Relaxed structures: P63mc ZnO(0001)B on Pnma Ca3SiO(110)

8 cells of ZnO(0001)B on 1 of Ca3SiO(110), with [11-20] along [001]; the film is strained by +2.9% and +2.6% in the plane and −2.9% along its normal. The learned potential PET-MAD placed the film on the substrate, for up to three pairs of terminations. DFT then relaxed up to 6 Å on each side of the interface, with the rest of the substrate held and the rest of the film rigid, and the same atoms of each slab alone.

The interface (54 Ca, 90 O, 18 Si and 72 Zn atoms), relaxed in r2SCAN+rVV10:
234
Lattice="6.652 0 0 0 11.4833 0 0 0 60.48" pbc="T T F"
Ca 2.184 4.585 6.995
Si 3.314 1.906 7.068
Ca 6.296 1.978 7.145
Ca 4.345 10.701 7.302
O 6.353 0.02 8.319
O 3.296 5.637 8.463
Ca 4.987 6.734 9.319
Ca 1.757 0.983 9.381
Ca 3.722 3.723 9.567
Si 0.124 3.856 9.65
Ca 0.248 9.638 9.577
Si 3.33 9.512 9.815
Ca 1.812 6.502 9.853
Ca 5.059 0.787 9.99
O 0.019 7.655 10.902
O 3.331 1.882 11.044
Ca 1.633 2.977 12.174
Ca 5.002 8.704 12.23
Ca 6.41 5.728 12.293
Si 3.358 5.72 12.415
Ca 1.677 8.475 12.409
Si 0.006 11.464 12.415
Ca 3.059 11.475 12.378
Ca 4.945 2.76 12.47
O 0 3.819 13.698
O 3.326 9.56 13.698
Ca 1.707 4.877 14.925
Ca 0.218 1.904 15.049
Si 0.003 7.638 15.038
Ca 4.945 10.67 14.998
Si 3.329 1.915 15.065
Ca 3.544 7.649 15.053
Ca 1.619 10.366 15.104
Ca 5.033 4.675 15.177
O 3.326 5.734 16.405
O 0 11.476 16.405
Ca 1.619 6.793 17.632
Ca 5.033 1.102 17.705
Si 3.323 9.553 17.745
Ca 1.707 0.798 17.811
Ca 3.108 3.819 17.756
Si 6.649 3.83 17.772
Ca 6.434 9.564 17.761
Ca 4.945 6.591 17.884
O 3.326 1.907 19.112
O 0 7.649 19.112
Ca 1.707 8.708 20.339
Ca 4.945 3.017 20.412
Ca 1.619 2.713 20.519
Ca 0.218 5.734 20.463
Si 3.329 5.745 20.479
Si 0.003 11.468 20.452
Ca 3.544 11.479 20.468
Ca 5.033 8.506 20.591
O 0 3.823 21.819
O 3.326 9.564 21.819
Ca 1.619 10.623 23.047
Ca 5.033 4.933 23.119
Si 3.323 1.9 23.159
Ca 6.434 1.911 23.175
Ca 1.707 4.628 23.226
Ca 3.108 7.649 23.17
Si 6.649 7.66 23.186
Ca 4.945 10.421 23.298
O 3.326 5.738 24.526
O 0 11.479 24.526
Ca 1.748 1.046 25.703
Ca 5.068 6.789 25.697
Si 6.626 3.795 25.842
Si 3.334 9.57 25.762
Ca 5.062 0.997 25.925
Ca 3.413 3.874 25.925
Ca 1.721 6.713 26.041
Ca 0.173 9.587 26.015
O 3.321 1.893 27.192
O 6.598 7.617 27.28
Ca 3.346 11.281 28.331
Ca 4.661 8.376 28.402
Ca 6.427 5.581 28.486
Ca 1.55 2.813 28.567
Si 3.149 5.669 28.554
Si 6.567 11.4 28.607
Ca 4.822 2.919 28.716
Ca 1.416 8.493 29.212
O 3.286 9.49 29.646
O 6.625 3.775 29.835
Zn 1.403 0.172 30.422
Si 3.126 1.703 30.959
Zn 5.086 6.878 30.989
Ca 1.55 4.91 31.273
Ca 4.353 10.393 31.334
Ca 6.189 2.211 31.482
O 4.018 1.397 32.513
O 1.162 6.784 32.862
O 4.489 6.858 32.913
O 5.984 9.698 32.931
O 6.128 3.956 32.967
O 2.814 9.787 32.986
O 2.648 4.158 33.117
O 0.84 1.207 33.166
Zn 1.112 8.724 33.351
Zn 2.554 0.21 33.506
Zn 4.312 3.265 33.549
Zn 6.157 5.909 33.538
Zn 2.823 6.068 33.666
Zn 4.388 8.703 33.665
Zn 1.127 3.09 33.773
Zn 6.289 11.354 33.785
O 1.073 8.805 35.422
O 2.721 0.21 35.484
O 4.399 3.06 35.504
O 6.089 5.931 35.516
O 2.767 5.972 35.614
O 4.393 8.786 35.602
O 6.032 0.159 35.653
O 1.084 3.078 35.696
Zn 1.072 1.142 36.147
Zn 4.364 1.154 36.12
Zn 6.044 4.029 36.133
Zn 2.764 4.051 36.142
Zn 1.081 6.923 36.114
Zn 6.085 9.684 36.147
Zn 2.709 9.764 36.092
Zn 4.45 6.874 36.15
O 1.076 1.148 38.102
O 4.402 1.148 38.102
O 2.739 4.019 38.102
O 6.065 4.019 38.102
O 1.076 6.889 38.102
O 4.402 6.889 38.102
O 2.739 9.76 38.102
O 6.065 9.76 38.102
Zn 2.739 0.194 38.636
Zn 6.065 0.194 38.636
Zn 1.076 3.065 38.636
Zn 4.402 3.065 38.636
Zn 2.739 5.936 38.636
Zn 6.065 5.936 38.636
Zn 1.076 8.807 38.636
Zn 4.402 8.807 38.636
O 2.74 0.197 40.626
O 6.066 0.197 40.626
O 1.077 3.068 40.626
O 4.403 3.068 40.626
O 2.74 5.939 40.626
O 6.066 5.939 40.626
O 1.077 8.81 40.626
O 4.403 8.81 40.626
Zn 1.077 1.15 41.16
Zn 4.403 1.15 41.16
Zn 2.74 4.021 41.16
Zn 6.066 4.021 41.16
Zn 1.077 6.892 41.16
Zn 4.403 6.892 41.16
Zn 2.74 9.763 41.16
Zn 6.066 9.763 41.16
O 1.076 1.148 43.151
O 4.402 1.148 43.151
O 2.739 4.019 43.151
O 6.065 4.019 43.151
O 1.076 6.889 43.151
O 4.402 6.889 43.151
O 2.739 9.76 43.151
O 6.065 9.76 43.151
Zn 2.739 0.194 43.685
Zn 6.065 0.194 43.685
Zn 1.076 3.065 43.685
Zn 4.402 3.065 43.685
Zn 2.739 5.936 43.685
Zn 6.065 5.936 43.685
Zn 1.076 8.807 43.685
Zn 4.402 8.807 43.685
O 2.74 0.197 45.676
O 6.066 0.197 45.676
O 1.077 3.068 45.676
O 4.403 3.068 45.676
O 2.74 5.939 45.676
O 6.066 5.939 45.676
O 1.077 8.81 45.676
O 4.403 8.81 45.676
Zn 1.077 1.15 46.21
Zn 4.403 1.15 46.21
Zn 2.74 4.021 46.21
Zn 6.066 4.021 46.21
Zn 1.077 6.892 46.21
Zn 4.403 6.892 46.21
Zn 2.74 9.763 46.21
Zn 6.066 9.763 46.21
O 1.076 1.148 48.201
O 4.402 1.148 48.201
O 2.739 4.019 48.201
O 6.065 4.019 48.201
O 1.076 6.889 48.201
O 4.402 6.889 48.201
O 2.739 9.76 48.201
O 6.065 9.76 48.201
Zn 2.739 0.194 48.735
Zn 6.065 0.194 48.735
Zn 1.076 3.065 48.735
Zn 4.402 3.065 48.735
Zn 2.739 5.936 48.735
Zn 6.065 5.936 48.735
Zn 1.076 8.807 48.735
Zn 4.402 8.807 48.735
O 2.74 0.198 50.719
O 6.065 0.2 50.683
O 1.075 3.071 50.719
O 4.407 3.073 50.719
O 2.739 5.941 50.683
O 6.066 5.94 50.719
O 1.081 8.814 50.719
O 4.401 8.812 50.719
Zn 6.067 4.025 51.183
Zn 2.741 9.767 51.183
Zn 1.029 1.124 51.328
Zn 4.451 1.127 51.329
Zn 2.74 4.077 51.324
Zn 1.125 6.868 51.329
Zn 4.355 6.866 51.328
Zn 6.066 9.818 51.324
O 1.149 1.199 53.259
O 4.334 1.202 53.26
O 2.74 3.949 53.257
O 6.068 4.031 53.28
O 1.008 6.944 53.26
O 4.475 6.94 53.259
O 6.066 9.691 53.257
O 2.742 9.773 53.28
Zn 2.743 0.232 53.483
Zn 1.1 3.063 53.486
Zn 4.381 3.066 53.483
Zn 6.069 5.973 53.483
Zn 1.055 8.808 53.483
Zn 4.426 8.805 53.486

The strained slab of P63mc ZnO(0001)B alone (72 O and 72 Zn atoms), relaxed in r2SCAN+rVV10:
144
Lattice="6.652 0 0 0 11.4833 0 0 0 34.56" pbc="T T F"
Zn 2.734 2.116 6.594
Zn 6.06 7.858 6.594
O 1.178 1.22 7.405
O 4.29 1.22 7.404
O 2.734 3.91 7.405
O 0.964 6.962 7.405
O 4.504 6.962 7.405
O 6.06 9.651 7.406
O 6.06 4.028 7.522
O 2.734 9.77 7.523
Zn 6.06 0.205 7.782
Zn 2.734 5.947 7.782
Zn 2.734 0.068 8.125
Zn 0.955 3.142 8.123
Zn 4.514 3.142 8.123
Zn 6.06 5.81 8.125
Zn 1.188 8.884 8.123
Zn 4.281 8.884 8.123
O 6.06 0.205 9.829
O 2.734 5.947 9.828
O 2.734 0.208 10.074
O 1.074 3.075 10.073
O 4.394 3.074 10.072
O 6.06 5.95 10.073
O 1.068 8.816 10.073
O 4.4 8.816 10.073
Zn 2.734 4.064 10.55
Zn 1.042 1.142 10.55
Zn 4.427 1.142 10.55
Zn 6.06 4.029 10.594
Zn 1.101 6.883 10.55
Zn 4.367 6.884 10.55
Zn 2.734 9.771 10.594
Zn 6.06 9.805 10.55
O 1.071 1.157 12.539
O 4.397 1.157 12.539
O 2.734 4.028 12.539
O 6.06 4.028 12.539
O 1.071 6.899 12.539
O 4.397 6.899 12.539
O 2.734 9.77 12.539
O 6.06 9.77 12.539
Zn 2.734 0.204 13.073
Zn 6.06 0.204 13.073
Zn 1.071 3.075 13.073
Zn 4.397 3.075 13.073
Zn 2.734 5.946 13.073
Zn 6.06 5.946 13.073
Zn 1.071 8.816 13.073
Zn 4.397 8.816 13.073
O 2.734 0.207 15.064
O 6.06 0.207 15.064
O 1.071 3.078 15.064
O 4.397 3.078 15.064
O 2.734 5.948 15.064
O 6.06 5.948 15.064
O 1.071 8.819 15.064
O 4.397 8.819 15.064
Zn 1.072 1.16 15.598
Zn 4.398 1.16 15.598
Zn 2.735 4.031 15.598
Zn 6.061 4.031 15.598
Zn 1.072 6.902 15.598
Zn 4.398 6.902 15.598
Zn 2.735 9.773 15.598
Zn 6.061 9.773 15.598
O 1.071 1.157 17.588
O 4.397 1.157 17.588
O 2.734 4.028 17.588
O 6.06 4.028 17.588
O 1.071 6.899 17.588
O 4.397 6.899 17.588
O 2.734 9.77 17.588
O 6.06 9.77 17.588
Zn 2.734 0.204 18.123
Zn 6.06 0.204 18.123
Zn 1.071 3.075 18.123
Zn 4.397 3.075 18.123
Zn 2.734 5.946 18.123
Zn 6.06 5.946 18.123
Zn 1.071 8.816 18.123
Zn 4.397 8.816 18.123
O 2.734 0.207 20.113
O 6.06 0.207 20.113
O 1.071 3.078 20.113
O 4.397 3.078 20.113
O 2.734 5.948 20.113
O 6.06 5.948 20.113
O 1.071 8.819 20.113
O 4.397 8.819 20.113
Zn 1.072 1.16 20.647
Zn 4.398 1.16 20.647
Zn 2.735 4.031 20.647
Zn 6.061 4.031 20.647
Zn 1.072 6.902 20.647
Zn 4.398 6.902 20.647
Zn 2.735 9.773 20.647
Zn 6.061 9.773 20.647
O 1.071 1.157 22.638
O 4.397 1.157 22.638
O 2.734 4.028 22.638
O 6.06 4.028 22.638
O 1.071 6.899 22.638
O 4.397 6.899 22.638
O 2.734 9.77 22.638
O 6.06 9.77 22.638
Zn 2.734 0.204 23.172
Zn 6.06 0.204 23.172
Zn 1.071 3.075 23.172
Zn 4.397 3.075 23.172
Zn 2.734 5.946 23.172
Zn 6.06 5.946 23.172
Zn 1.071 8.816 23.172
Zn 4.397 8.816 23.172
O 6.06 0.209 25.12
O 2.734 5.951 25.12
O 2.734 0.208 25.157
O 1.069 3.08 25.156
O 4.401 3.082 25.156
O 6.06 5.95 25.157
O 1.075 8.824 25.156
O 4.395 8.822 25.156
Zn 6.062 4.035 25.62
Zn 2.736 9.776 25.62
Zn 1.023 1.134 25.765
Zn 4.446 1.136 25.766
Zn 2.734 4.086 25.761
Zn 1.12 6.878 25.766
Zn 4.349 6.876 25.765
Zn 6.06 9.828 25.761
O 1.143 1.208 27.697
O 4.328 1.212 27.697
O 2.734 3.959 27.694
O 6.062 4.041 27.717
O 4.469 6.95 27.697
O 1.002 6.953 27.697
O 6.06 9.7 27.694
O 2.736 9.782 27.717
Zn 2.737 0.241 27.92
Zn 1.094 3.072 27.923
Zn 4.376 3.076 27.921
Zn 6.063 5.983 27.92
Zn 1.05 8.817 27.921
Zn 4.42 8.814 27.923

The interface (54 Ca, 90 O, 18 Si and 72 Zn atoms), relaxed in r2SCAN+rVV10:
234
Lattice="6.652 0 0 0 11.4833 0 0 0 60.48" pbc="T T F"
Ca 2.933 7.651 6.928
Ca 5.398 10.337 6.944
Si 6.509 7.644 7.021
Ca 5.399 5.028 7.13
O 3.45 5.813 8.185
O 6.632 11.402 8.314
Ca 1.701 1.021 9.079
Ca 1.383 6.289 9.34
Ca 0.448 9.506 9.437
Si 3.445 9.744 9.473
Si 6.556 3.702 9.616
Ca 3.509 3.983 9.633
Ca 4.792 7.083 9.582
Ca 5.17 0.861 9.697
O 3.299 1.93 10.754
O 0.043 7.637 10.869
Ca 1.576 2.887 12.031
Ca 3.07 11.461 12.1
Si 3.321 5.705 12.201
Ca 6.436 5.733 12.181
Ca 1.832 8.356 12.164
Ca 5.192 8.861 12.193
Si 0.027 0.028 12.282
Ca 4.945 2.76 12.293
O 0 3.819 13.521
O 3.326 9.56 13.521
Ca 1.707 4.877 14.748
Ca 4.945 10.67 14.821
Ca 0.218 1.904 14.872
Si 3.329 1.915 14.888
Si 0.003 7.638 14.861
Ca 3.544 7.649 14.877
Ca 1.619 10.366 14.928
Ca 5.033 4.675 15
O 3.326 5.734 16.228
O 0 11.476 16.228
Ca 5.033 1.102 17.528
Ca 1.619 6.793 17.455
Ca 1.707 0.798 17.635
Ca 3.108 3.819 17.579
Si 6.649 3.83 17.595
Si 3.323 9.553 17.568
Ca 6.434 9.564 17.584
Ca 4.945 6.591 17.707
O 3.326 1.907 18.935
O 0 7.649 18.935
Ca 4.945 3.017 20.235
Ca 1.707 8.708 20.163
Ca 1.619 2.713 20.342
Ca 0.218 5.734 20.286
Si 3.329 5.745 20.302
Si 0.003 11.468 20.275
Ca 3.544 11.479 20.291
Ca 5.033 8.506 20.414
O 0 3.823 21.642
O 3.326 9.564 21.642
Ca 5.033 4.933 22.942
Ca 1.619 10.623 22.87
Si 3.323 1.9 22.982
Ca 6.434 1.911 22.998
Ca 1.707 4.628 23.049
Ca 3.108 7.649 22.993
Si 6.649 7.66 23.009
Ca 4.945 10.421 23.121
O 3.326 5.738 24.349
O 0 11.479 24.349
Si 0.007 3.795 25.61
Si 3.32 9.592 25.648
Ca 1.689 1.026 25.679
Ca 1.577 6.567 25.688
Ca 4.894 6.855 25.684
Ca 0.141 9.57 25.693
Ca 5.023 0.894 25.83
Ca 3.476 3.827 25.801
O 6.635 7.655 26.955
O 3.337 1.868 27.139
Si 3.295 5.692 28.224
Si 0.073 0.009 28.269
Ca 6.493 5.669 28.319
Ca 1.731 8.5 28.338
Ca 1.599 2.929 28.55
Ca 5.067 8.758 28.496
Ca 3.228 11.374 28.453
Ca 4.977 2.696 28.678
O 6.553 3.856 29.569
O 3.249 9.418 29.733
Si 0.044 7.473 30.59
Ca 3.272 7.152 31.058
Zn 2.922 2.207 31.244
Ca 2.05 10.339 31.423
Ca 5.856 4.594 31.513
Zn 5.696 9.287 31.571
O 3.905 5.652 32.868
O 3.758 11.282 32.934
O 5.543 2.784 33.022
O 2.294 8.462 32.988
O 0.571 11.225 33.028
O 2.28 2.671 33.051
O 0.495 5.444 33.239
Zn 5.502 0.793 33.427
O 5.484 8.61 33.431
Zn 3.886 3.739 33.647
Zn 2.122 6.471 33.643
Zn 5.56 6.626 33.642
Zn 2.171 0.781 33.705
Zn 0.61 3.528 33.765
Zn 0.632 9.356 33.801
Zn 3.789 9.495 33.824
O 5.514 0.791 35.499
O 3.869 3.685 35.611
O 2.202 6.524 35.607
O 5.519 6.539 35.633
O 2.192 0.802 35.651
O 0.551 3.618 35.711
O 0.571 9.411 35.731
O 3.834 9.438 35.759
Zn 2.237 2.713 36.217
Zn 5.512 2.673 36.178
Zn 0.521 5.565 36.179
Zn 3.871 5.596 36.199
Zn 2.209 8.415 36.232
Zn 5.521 8.456 36.192
Zn 0.499 11.353 36.19
Zn 3.884 11.369 36.205
O 2.199 2.713 38.176
O 5.525 2.713 38.176
O 0.536 5.584 38.176
O 3.862 5.584 38.176
O 2.199 8.454 38.176
O 5.525 8.454 38.176
O 0.536 11.325 38.176
O 3.862 11.325 38.176
Zn 2.199 0.795 38.71
Zn 5.525 0.795 38.71
Zn 0.536 3.666 38.71
Zn 3.862 3.666 38.71
Zn 2.199 6.537 38.71
Zn 5.525 6.537 38.71
Zn 0.536 9.408 38.71
Zn 3.862 9.408 38.71
O 2.2 0.792 40.7
O 5.526 0.792 40.7
O 0.537 3.663 40.7
O 3.863 3.663 40.7
O 2.2 6.534 40.7
O 5.526 6.534 40.7
O 0.537 9.405 40.7
O 3.863 9.405 40.7
Zn 2.2 2.71 41.234
Zn 5.526 2.71 41.234
Zn 0.537 5.581 41.234
Zn 3.863 5.581 41.234
Zn 2.2 8.452 41.234
Zn 5.526 8.452 41.234
Zn 0.537 11.322 41.234
Zn 3.863 11.322 41.234
O 2.199 2.713 43.225
O 5.525 2.713 43.225
O 0.536 5.584 43.225
O 3.862 5.584 43.225
O 2.199 8.454 43.225
O 5.525 8.454 43.225
O 0.536 11.325 43.225
O 3.862 11.325 43.225
Zn 2.199 0.795 43.759
Zn 5.525 0.795 43.759
Zn 0.536 3.666 43.759
Zn 3.862 3.666 43.759
Zn 2.199 6.537 43.759
Zn 5.525 6.537 43.759
Zn 0.536 9.408 43.759
Zn 3.862 9.408 43.759
O 2.2 0.792 45.75
O 5.526 0.792 45.75
O 0.537 3.663 45.75
O 3.863 3.663 45.75
O 2.2 6.534 45.75
O 5.526 6.534 45.75
O 0.537 9.405 45.75
O 3.863 9.405 45.75
Zn 2.2 2.71 46.284
Zn 5.526 2.71 46.284
Zn 0.537 5.581 46.284
Zn 3.863 5.581 46.284
Zn 2.2 8.452 46.284
Zn 5.526 8.452 46.284
Zn 0.537 11.322 46.284
Zn 3.863 11.322 46.284
O 2.199 2.713 48.274
O 5.525 2.713 48.274
O 0.536 5.584 48.274
O 3.862 5.584 48.274
O 2.199 8.454 48.274
O 5.525 8.454 48.274
O 0.536 11.325 48.274
O 3.862 11.325 48.274
Zn 2.199 0.795 48.809
Zn 5.525 0.795 48.809
Zn 0.536 3.666 48.809
Zn 3.862 3.666 48.809
Zn 2.199 6.537 48.809
Zn 5.525 6.537 48.809
Zn 0.536 9.408 48.809
Zn 3.862 9.408 48.809
O 2.198 0.79 50.793
O 5.529 0.788 50.793
O 0.536 3.661 50.756
O 3.863 3.662 50.793
O 2.203 6.529 50.793
O 5.524 6.531 50.793
O 0.537 9.404 50.793
O 3.862 9.402 50.756
Zn 3.864 5.577 51.257
Zn 0.538 11.319 51.257
Zn 2.151 2.736 51.402
Zn 5.574 2.734 51.403
Zn 0.537 5.525 51.398
Zn 2.248 8.475 51.403
Zn 5.478 8.478 51.402
Zn 3.863 11.267 51.398
O 2.272 2.662 53.333
O 5.457 2.659 53.334
O 0.537 5.653 53.331
O 2.131 8.4 53.334
O 5.598 8.403 53.333
O 3.863 11.395 53.331
O 3.864 5.571 53.354
O 0.538 11.313 53.354
Zn 2.223 0.798 53.56
Zn 5.504 0.794 53.557
Zn 3.866 3.629 53.557
Zn 2.178 6.536 53.557
Zn 5.549 6.539 53.56
Zn 0.54 9.37 53.557

The interface (54 Ca, 90 O, 18 Si and 72 Zn atoms), relaxed in r2SCAN+rVV10:
234
Lattice="6.652 0 0 0 11.4833 0 0 0 61.44" pbc="T T F"
Ca 2.184 4.585 6.925
Si 3.314 1.906 6.998
Ca 6.296 1.978 7.075
Ca 4.345 10.701 7.232
O 6.353 0.02 8.249
O 3.296 5.637 8.393
Ca 4.987 6.734 9.249
Ca 1.757 0.983 9.311
Ca 3.722 3.723 9.497
Ca 0.248 9.638 9.507
Si 0.124 3.856 9.58
Si 3.33 9.512 9.745
Ca 1.812 6.502 9.784
Ca 5.059 0.787 9.92
O 0.019 7.655 10.832
O 3.331 1.882 10.973
Ca 1.633 2.977 12.104
Ca 6.41 5.728 12.223
Ca 5.002 8.704 12.161
Si 3.358 5.72 12.345
Ca 1.677 8.475 12.339
Si 0.006 11.464 12.345
Ca 3.059 11.475 12.308
Ca 4.945 2.76 12.4
O 0 3.819 13.628
O 3.326 9.56 13.628
Ca 1.707 4.877 14.855
Ca 4.945 10.67 14.928
Ca 0.218 1.904 14.979
Si 3.329 1.915 14.995
Si 0.003 7.638 14.968
Ca 3.544 7.649 14.983
Ca 1.619 10.366 15.035
Ca 5.033 4.675 15.107
O 3.326 5.734 16.335
O 0 11.476 16.335
Ca 5.033 1.102 17.635
Ca 1.619 6.793 17.562
Ca 1.707 0.798 17.741
Ca 3.108 3.819 17.686
Si 6.649 3.83 17.702
Si 3.323 9.553 17.675
Ca 6.434 9.564 17.691
Ca 4.945 6.591 17.814
O 3.326 1.907 19.042
O 0 7.649 19.042
Ca 4.945 3.017 20.342
Ca 1.707 8.708 20.27
Ca 1.619 2.713 20.449
Ca 0.218 5.734 20.393
Si 3.329 5.745 20.409
Si 0.003 11.468 20.382
Ca 3.544 11.479 20.398
Ca 5.033 8.506 20.521
O 0 3.823 21.749
O 3.326 9.564 21.749
Ca 5.033 4.933 23.049
Ca 1.619 10.623 22.977
Si 3.323 1.9 23.089
Ca 6.434 1.911 23.105
Ca 3.108 7.649 23.1
Si 6.649 7.66 23.116
Ca 1.707 4.628 23.156
Ca 4.945 10.421 23.228
O 3.326 5.738 24.456
O 0 11.479 24.456
Ca 1.751 1 25.62
Si 6.61 3.843 25.718
Ca 4.995 6.81 25.709
Ca 3.565 3.818 25.763
Si 3.317 9.581 25.754
Ca 5.054 0.866 25.946
Ca 0.237 9.55 25.867
Ca 1.668 6.599 25.956
O 3.326 1.916 27.147
O 6.622 7.603 27.284
Ca 1.537 3.045 28.095
Ca 4.824 8.717 28.295
Si 3.228 5.701 28.417
Si 6.602 11.406 28.406
Ca 6.329 5.614 28.522
Ca 3.043 11.452 28.465
Ca 4.881 2.846 28.733
Ca 1.67 8.521 28.93
O 3.389 9.652 29.641
O 0.142 3.637 29.693
Ca 0.356 1.534 30.881
Ca 1.715 4.71 31.093
Ca 4.609 10.462 31.284
Si 3.86 2.04 31.523
O 2.99 0.605 31.993
O 6.564 5.721 32.522
O 1.181 2.82 32.592
O 6.588 11.329 32.613
O 3.044 5.679 32.734
O 4.81 8.645 32.675
Zn 4.808 6.619 32.986
Zn 3.3 3.726 33.202
Zn 1.432 6.806 33.235
Zn 0.059 9.376 33.223
Zn 1.571 0.898 33.299
Zn 5.3 1.26 33.307
Zn 6.425 3.93 33.288
Zn 2.914 8.826 33.297
O 4.881 0.885 35.146
O 4.815 6.63 35.064
O 3.169 9.482 35.143
O 1.552 0.877 35.203
O 3.147 3.747 35.155
O 6.446 3.773 35.217
O 1.471 6.625 35.216
O 6.512 9.485 35.185
Zn 1.484 2.826 35.738
Zn 3.168 5.69 35.691
Zn 6.439 5.721 35.741
Zn 4.847 8.516 35.703
Zn 3.226 11.378 35.727
Zn 6.529 11.375 35.747
Zn 4.786 2.81 35.764
Zn 1.502 8.534 35.77
O 1.508 2.8 37.706
O 4.834 2.8 37.706
O 3.171 5.67 37.706
O 6.497 5.67 37.706
O 1.508 8.541 37.706
O 4.834 8.541 37.706
O 3.171 11.412 37.706
O 6.497 11.412 37.706
Zn 1.508 0.882 38.24
Zn 4.834 0.882 38.24
Zn 3.171 3.753 38.24
Zn 6.497 3.753 38.24
Zn 1.508 6.624 38.24
Zn 4.834 6.624 38.24
Zn 3.171 9.494 38.24
Zn 6.497 9.494 38.24
O 1.507 0.879 40.231
O 4.833 0.879 40.231
O 3.17 3.75 40.231
O 6.496 3.75 40.231
O 1.507 6.621 40.231
O 4.833 6.621 40.231
O 3.17 9.492 40.231
O 6.496 9.492 40.231
Zn 1.507 2.797 40.765
Zn 4.833 2.797 40.765
Zn 3.17 5.668 40.765
Zn 6.496 5.668 40.765
Zn 1.507 8.539 40.765
Zn 4.833 8.539 40.765
Zn 3.17 11.409 40.765
Zn 6.496 11.409 40.765
O 1.508 2.8 42.756
O 4.834 2.8 42.756
O 3.171 5.67 42.756
O 6.497 5.67 42.756
O 1.508 8.541 42.756
O 4.834 8.541 42.756
O 3.171 11.412 42.756
O 6.497 11.412 42.756
Zn 1.508 0.882 43.289
Zn 4.834 0.882 43.289
Zn 3.171 3.753 43.289
Zn 6.497 3.753 43.289
Zn 1.508 6.624 43.289
Zn 4.834 6.624 43.289
Zn 3.171 9.494 43.289
Zn 6.497 9.494 43.289
O 1.507 0.879 45.28
O 4.833 0.879 45.28
O 3.17 3.75 45.28
O 6.496 3.75 45.28
O 1.507 6.621 45.28
O 4.833 6.621 45.28
O 3.17 9.492 45.28
O 6.496 9.492 45.28
Zn 1.507 2.797 45.815
Zn 4.833 2.797 45.815
Zn 3.17 5.668 45.815
Zn 6.496 5.668 45.815
Zn 1.507 8.539 45.815
Zn 4.833 8.539 45.815
Zn 3.17 11.409 45.815
Zn 6.496 11.409 45.815
O 1.508 2.8 47.805
O 4.834 2.8 47.805
O 3.171 5.67 47.805
O 6.497 5.67 47.805
O 1.508 8.541 47.805
O 4.834 8.541 47.805
O 3.171 11.412 47.805
O 6.497 11.412 47.805
Zn 1.508 0.882 48.339
Zn 4.834 0.882 48.339
Zn 3.171 3.753 48.339
Zn 6.497 3.753 48.339
Zn 1.508 6.624 48.339
Zn 4.834 6.624 48.339
Zn 3.171 9.494 48.339
Zn 6.497 9.494 48.339
O 1.547 0.861 50.326
O 4.794 0.862 50.328
O 3.171 3.755 50.294
O 6.498 3.801 50.326
O 1.468 6.604 50.328
O 4.873 6.603 50.326
O 3.172 9.543 50.326
O 6.497 9.497 50.294
Zn 1.479 2.784 50.793
Zn 4.863 2.785 50.793
Zn 3.171 5.705 50.793
Zn 1.537 8.527 50.793
Zn 4.805 8.525 50.793
Zn 6.497 11.446 50.793
Zn 6.496 5.671 51.112
Zn 3.17 11.413 51.112
O 1.558 2.837 52.752
O 4.789 2.839 52.753
O 3.173 5.62 52.753
O 1.463 8.581 52.753
O 4.884 8.578 52.752
O 6.499 11.362 52.753
Zn 3.173 3.758 52.944
Zn 6.499 9.5 52.944
O 6.498 5.679 53.159
O 3.172 11.421 53.159
Zn 1.328 0.995 53.561
Zn 5.018 0.995 53.552
Zn 6.501 3.561 53.559
Zn 1.692 6.737 53.552
Zn 4.654 6.737 53.561
Zn 3.175 9.302 53.559
O 6.498 1.851 54.553
O 3.172 7.593 54.553
